Relaxed crystal structures

Y5AlGe2 (Cmcm), relaxed in r2SCAN:
{"group": "Cmcm", "cell": {"a": 14.934, "b": 8.56, "c": 6.515}, "sites": [["Y", "8e", 0.3299, 0, 0], ["Y", "4c", 0, 0.2372, 0.25], ["Y", "8g", 0.1223, 0.8783, 0.25], ["Al", "4c", 0, 0.5961, 0.25], ["Ge", "8g", 0.3033, 0.6964, 0.25]]}

Y5AlSn2 (Cmcm), relaxed in r2SCAN:
{"group": "Cmcm", "cell": {"a": 15.42, "b": 8.889, "c": 6.629}, "sites": [["Y", "8e", 0.3382, 0, 0], ["Y", "4c", 0, 0.241, 0.25], ["Y", "8g", 0.118, 0.8752, 0.25], ["Al", "4c", 0, 0.5979, 0.25], ["Sn", "8g", 0.3018, 0.6952, 0.25]]}

Y5Al2Sb (Cmcm), relaxed in r2SCAN:
{"group": "Cmcm", "cell": {"a": 15.292, "b": 8.852, "c": 6.557}, "sites": [["Y", "8e", 0.3278, 0, 0], ["Y", "4c", 0, 0.2391, 0.25], ["Y", "8g", 0.123, 0.8871, 0.25], ["Sb", "4c", 0, 0.6097, 0.25], ["Al", "8g", 0.3005, 0.7038, 0.25]]}

Y5AlGe2 (Ama2), relaxed in r2SCAN:
{"group": "Ama2", "cell": {"a": 6.537, "b": 8.589, "c": 14.846}, "sites": [["Y", "4a", 0, 0, 0.335], ["Y", "4a", 0, 0, 0.6648], ["Y", "4b", 0.25, 0.244, 0.0013], ["Y", "4b", 0.25, 0.8813, 0.1199], ["Y", "4b", 0.25, 0.8771, 0.8792], ["Ge", "4b", 0.25, 0.6063, 0.0005], ["Al", "4b", 0.25, 0.6999, 0.3004], ["Ge", "4b", 0.25, 0.6986, 0.6987]]}

Y4Al2Te (I-42d), relaxed in r2SCAN:
{"group": "I-42d", "cell": {"a": 9.134, "c": 9.133}, "sites": [["Y", "16e", 0.0731, 0.8235, 0.3121], ["Te", "4a", 0, 0, 0], ["Al", "8d", 0.6286, 0.25, 0.125]]}
